Relaxed structures: R-3m Ba2NF(10-14) on Fd-3m ZnCr2O4(100)

2 cells of Ba2NF(10-14) on 2 of ZnCr2O4(100), with [1-210] along [001]; the film is strained by +4.1% and +3.6% in the plane and −1.9% along its normal. The learned potential PET-MAD placed the film on the substrate, for up to three pairs of terminations. DFT then relaxed up to 6 Å on each side of the interface, with the rest of the substrate held and the rest of the film rigid, and the same atoms of each slab alone.

The slab of Fd-3m ZnCr2O4(100) alone (36 Cr, 72 O and 18 Zn atoms), relaxed in r2SCAN+rVV10:
126
Lattice="5.7941 5.8637 0 -5.9342 5.8637 0 0 0 33.6" pbc="T T F"
O -0.295 5.888 7.146
O 5.57 5.888 7.146
O 0.963 3.127 7.242
O 0.893 8.991 7.242
Cr 0.5 1.507 7.55
Cr 0.43 7.371 7.55
Zn 0.007 4.417 8.241
Zn -0.063 10.28 8.241
O -4.364 7.261 9.305
O 1.5 7.261 9.305
O -1.78 7.4 9.323
O 4.084 7.4 9.323
Cr 2.834 2.919 9.475
O -1.678 4.396 9.463
O 4.186 4.396 9.463
Cr -2.942 5.916 9.547
Cr 2.922 5.916 9.547
Cr 2.764 8.783 9.475
O -4.26 4.446 9.564
O 1.604 4.446 9.564
Zn -0.094 1.459 10.478
Zn -0.164 7.323 10.478
O -2.987 3.068 11.445
O 2.877 3.068 11.445
Cr -4.445 4.415 11.535
Cr -1.51 4.374 11.513
Cr 1.419 4.415 11.535
O -2.958 5.735 11.479
O 2.906 5.735 11.479
Cr -1.58 10.238 11.513
O -0.042 3.061 11.614
O -0.067 5.73 11.618
O -0.112 8.925 11.614
O -0.137 11.594 11.618
Zn -3.018 7.346 12.592
Zn 2.846 7.346 12.592
O -1.396 4.38 13.512
O 1.291 4.415 13.512
O -1.466 10.244 13.512
O 1.221 10.279 13.512
Cr 0 0 13.612
Cr -0.035 2.932 13.612
Cr -0.07 5.864 13.612
Cr -0.105 8.796 13.612
O -1.361 1.449 13.711
O 1.326 1.483 13.711
O -1.431 7.312 13.711
O 1.256 7.347 13.711
Zn -2.985 4.398 14.655
Zn 2.879 4.398 14.655
O -0.019 0.122 15.598
O -0.016 2.809 15.598
O -0.089 5.986 15.598
O -0.086 8.673 15.598
Cr -1.483 1.466 15.697
Cr 1.448 1.466 15.697
Cr -1.554 7.33 15.697
Cr 1.379 7.33 15.697
O -3.021 5.986 15.797
O 2.843 5.986 15.797
O -3.018 8.673 15.797
O 2.846 8.673 15.797
Zn -0.052 4.398 16.74
Zn -0.123 10.261 16.74
O -4.363 7.312 17.684
O -1.676 7.347 17.684
O 1.501 7.312 17.684
O 4.188 7.347 17.684
Cr -2.967 2.932 17.783
Cr 2.897 2.932 17.783
Cr -3.002 5.864 17.783
Cr 2.862 5.864 17.783
O -4.328 4.38 17.882
O -1.641 4.415 17.882
O 1.536 4.38 17.882
O 4.223 4.415 17.882
Zn -0.017 1.466 18.826
Zn -0.088 7.33 18.826
O -2.986 3.054 19.769
O 2.878 3.054 19.769
O -2.983 5.741 19.769
O 2.881 5.741 19.769
Cr -4.451 4.398 19.869
Cr -1.519 4.398 19.869
Cr 1.413 4.398 19.869
Cr 4.346 4.398 19.869
O -0.054 3.054 19.968
O -0.051 5.741 19.968
O -0.124 8.918 19.968
O -0.121 11.605 19.968
Zn -3.027 7.329 20.896
Zn 2.851 7.331 20.924
O -1.393 4.38 21.842
O -1.458 10.245 21.837
O 1.223 10.285 21.844
O 1.285 4.413 21.851
Cr -0.06 5.874 21.945
O 1.306 1.482 22.036
Cr -0.05 2.94 21.959
O -1.43 7.315 22.027
O 1.231 7.338 21.971
Cr -0.089 8.797 21.953
Cr -0.149 11.715 21.972
O -1.349 1.45 22.069
Zn 2.906 4.335 22.98
Zn -2.977 4.472 23.003
O -0.119 6.008 23.928
Cr -4.415 7.294 23.936
Cr -1.626 7.351 23.933
O -0.106 8.668 23.914
O -0.016 0.125 23.964
O 0.005 2.806 23.973
O -3.008 6.043 24.092
O 2.851 5.956 24.104
Cr 4.298 7.327 24.064
Cr 1.378 7.354 24.057
O -3.059 8.611 24.051
O 2.861 8.688 24.065
Zn 0.426 4.406 24.905
Zn -0.1 10.237 25.15
Cr 2.61 8.77 25.94
Cr 3.053 5.588 25.972
O 3.844 7.285 26.023
O 4.223 4.42 26.18
O 1.448 5.015 26.313
O 1.375 9.878 26.289

The strained slab of R-3m Ba2NF(10-14) alone (32 Ba, 16 F and 16 N atoms), relaxed in r2SCAN+rVV10:
64
Lattice="5.7941 5.8637 0 -5.9342 5.8637 0 0 0 33.6" pbc="T T F"
Ba -0.029 2.86 7.104
Ba 2.872 5.789 7.103
F -2.692 3.447 7.233
Ba -3.424 6.122 7.204
F 0.209 6.377 7.234
Ba -0.523 9.05 7.206
N -0.157 0.313 7.392
N 2.744 3.239 7.392
F -0.191 3.154 9.785
N -3.182 6.017 9.841
F 2.706 6.079 9.785
N -0.283 8.95 9.84
Ba 2.772 2.946 9.922
Ba 5.669 5.877 9.923
Ba -0.426 6.168 9.862
Ba 2.471 9.1 9.862
F -0.207 0.247 12.642
F 2.69 3.179 12.642
Ba -0.376 3.387 12.639
Ba -3.108 5.888 12.642
Ba 2.521 6.318 12.639
Ba -0.211 8.82 12.642
N -3.178 3.17 12.65
N -0.281 6.102 12.65
Ba -0.364 0.477 15.408
N -0.269 3.193 15.419
Ba 2.533 3.409 15.408
Ba -0.199 5.911 15.411
F -3.232 6.133 15.41
N 2.628 6.125 15.419
Ba 2.698 8.843 15.411
F -0.335 9.065 15.41
N -0.257 0.283 18.188
Ba -0.187 3.001 18.18
F -3.22 3.224 18.179
N 2.64 3.215 18.188
Ba 2.71 5.933 18.18
F -0.323 6.156 18.179
Ba -3.389 6.363 18.177
Ba -0.492 9.295 18.177
Ba 2.722 3.024 20.948
F -0.31 3.247 20.948
Ba -3.377 3.454 20.945
Ba 5.62 5.956 20.948
F 2.587 6.178 20.948
Ba -0.48 6.386 20.945
N -3.281 6.169 20.957
N -0.384 9.101 20.957
Ba -0.525 3.466 23.732
Ba -3.227 6.104 23.72
Ba 2.372 6.397 23.732
Ba -0.33 9.036 23.72
F -0.216 0.461 23.821
N -3.317 3.362 23.799
F 2.681 3.393 23.821
N -0.42 6.294 23.799
N -0.131 3.353 26.253
N 2.766 6.285 26.253
Ba -0.393 6.09 26.418
Ba 2.504 9.022 26.418
Ba -0.438 0.786 26.542
Ba 2.459 3.718 26.542
F -3.247 6.126 26.467
F -0.35 9.058 26.467

The interface (32 Ba, 36 Cr, 16 F, 16 N, 72 O and 18 Zn atoms), relaxed in r2SCAN+rVV10:
190
Lattice="5.7941 5.8637 0 -5.9342 5.8637 0 0 0 53.76" pbc="T T F"
O -5.548 5.992 6.555
O 0.316 5.992 6.555
Cr 1.266 1.533 7.025
O 2.293 2.94 6.951
Cr 1.196 7.397 7.025
O 2.223 8.803 6.951
Zn -0.014 4.917 8.031
Zn -0.084 10.781 8.031
Cr -2.966 3.001 8.76
Cr 2.898 3.001 8.76
O -1.773 7.393 8.885
O 4.091 7.393 8.885
O -1.65 4.498 8.988
O 4.214 4.498 8.988
O -4.408 7.282 8.963
O 1.456 7.282 8.963
O -4.283 4.51 9.115
O 1.581 4.509 9.115
Cr -2.975 5.997 9.201
Cr 2.889 5.997 9.201
Zn -0.134 1.479 10.042
Zn -0.204 7.343 10.042
O -2.967 3.095 10.925
O 2.897 3.095 10.925
Cr -4.437 4.387 11.082
Cr -1.519 4.372 11.083
Cr 1.427 4.387 11.082
O -2.961 5.741 11.08
O 2.903 5.741 11.08
Cr -1.589 10.236 11.083
O -0.046 3.069 11.174
O -0.075 5.723 11.172
O -0.116 8.932 11.174
O -0.145 11.586 11.172
Zn -3.019 7.41 12.123
Zn 2.845 7.41 12.123
O -1.396 4.38 13.065
O 1.291 4.415 13.065
O -1.466 10.244 13.065
O 1.221 10.279 13.065
Cr 0 0 13.164
Cr -0.035 2.932 13.164
Cr -0.07 5.864 13.164
Cr -0.105 8.796 13.164
O -1.361 1.449 13.264
O 1.326 1.483 13.264
O -1.431 7.312 13.264
O 1.256 7.347 13.264
Zn -2.985 4.398 14.207
Zn 2.879 4.398 14.207
O -0.019 0.122 15.151
O -0.016 2.809 15.151
O -0.089 5.986 15.151
O -0.086 8.673 15.151
Cr -1.483 1.466 15.25
Cr 1.448 1.466 15.25
O -3.021 5.986 15.349
O 2.843 5.986 15.349
Cr -1.554 7.33 15.25
Cr 1.379 7.33 15.25
O -3.018 8.673 15.349
O 2.846 8.673 15.349
Zn -0.052 4.398 16.293
Zn -0.123 10.261 16.293
O -4.363 7.312 17.236
O -1.676 7.347 17.236
O 1.501 7.312 17.236
O 4.188 7.347 17.236
Cr -2.967 2.932 17.336
Cr 2.897 2.932 17.336
Cr -3.002 5.864 17.336
Cr 2.862 5.864 17.336
O -4.328 4.38 17.435
O -1.641 4.415 17.435
O 1.536 4.38 17.435
O 4.223 4.415 17.435
Zn -0.017 1.466 18.379
Zn -0.088 7.33 18.379
O -2.986 3.054 19.322
O 2.878 3.054 19.322
O -2.983 5.741 19.322
O 2.881 5.741 19.322
Cr -4.451 4.398 19.421
Cr -1.519 4.398 19.421
Cr 1.413 4.398 19.421
Cr 4.346 4.398 19.421
O -0.054 3.054 19.521
O -0.051 5.741 19.521
O -0.124 8.918 19.521
O -0.121 11.605 19.521
Zn -3.054 7.331 20.46
Zn 2.785 7.327 20.457
O -1.403 4.384 21.411
O 1.28 4.424 21.401
O -1.467 10.249 21.419
O 1.209 10.281 21.402
Cr 0.008 0.011 21.48
O -1.361 1.459 21.544
Cr -0.027 2.938 21.501
Cr -0.071 5.871 21.502
Cr -0.099 8.783 21.504
O 1.316 1.49 21.613
O -1.436 7.311 21.574
O 1.247 7.339 21.639
Zn -3.021 4.482 22.561
Zn 2.828 4.453 22.584
Cr 4.236 7.352 23.435
O -0.062 0.183 23.461
O -0.058 2.832 23.465
O -0.137 6.016 23.495
Cr -1.649 7.36 23.503
O -0.117 8.672 23.463
Cr 1.467 1.487 23.665
O -3.011 6.031 23.698
O 2.878 6.051 23.676
Cr 1.372 7.319 23.713
O -3.023 8.709 23.716
O 2.843 8.7 23.703
Zn -0.693 10.306 24.279
Zn -0.571 4.443 24.427
O 1.491 1.635 25.565
O 1.361 7.486 25.642
Cr 2.797 8.738 25.648
O -1.607 9.962 25.819
Cr 2.857 2.893 25.88
O -1.528 4.099 25.965
Ba -3.177 5.814 27.223
Ba 3.027 5.757 27.436
Ba -0.165 8.701 27.513
Ba -0.028 2.632 27.56
N 2.69 2.96 27.597
F 2.618 8.784 27.676
N -0.148 11.551 27.972
F -0.819 6.302 28.098
Ba 2.713 2.967 30.339
F -3.152 5.745 30.317
N 2.808 5.766 30.326
F -0.13 8.733 30.328
N -0.016 2.823 30.398
Ba 0.057 5.597 30.406
Ba 5.679 5.847 30.395
Ba 2.969 8.542 30.417
Ba -0.166 2.997 33.118
Ba -2.898 5.499 33.115
N -0.096 5.715 33.127
Ba 2.731 5.929 33.118
Ba -0.001 8.431 33.115
F -3.067 8.639 33.118
N 2.801 8.647 33.127
F -0.17 11.57 33.118
F -0.042 2.752 35.887
N -3.005 5.693 35.895
F 2.855 5.684 35.887
Ba -0.178 5.907 35.887
Ba -2.91 8.408 35.884
N -0.108 8.625 35.895
Ba 2.719 8.839 35.887
Ba -0.013 11.34 35.884
Ba 0.115 2.522 38.653
Ba 3.012 5.454 38.653
F -0.054 5.662 38.655
Ba -3.087 5.884 38.656
N -3.018 8.602 38.664
F 2.842 8.594 38.655
Ba -0.19 8.816 38.656
N -0.12 11.534 38.664
N 0.007 2.716 41.433
Ba 2.835 2.93 41.425
Ba 0.103 5.432 41.422
F -2.964 5.639 41.424
N 2.904 5.648 41.433
Ba 5.732 5.862 41.425
Ba 3 8.363 41.422
F -0.067 8.571 41.424
Ba -0.047 2.782 44.196
Ba -2.749 5.42 44.208
Ba 2.85 5.713 44.196
Ba 0.148 8.352 44.208
N 0.043 5.524 44.275
F -3.058 8.425 44.297
N 2.94 8.456 44.275
F -0.161 11.357 44.297
N -3.143 5.532 46.729
N -0.246 8.464 46.729
F -0.027 2.76 46.943
Ba 0.016 5.728 46.895
F 2.87 5.691 46.943
Ba 2.913 8.659 46.895
Ba -2.836 8.1 47.018
Ba 0.061 11.031 47.018
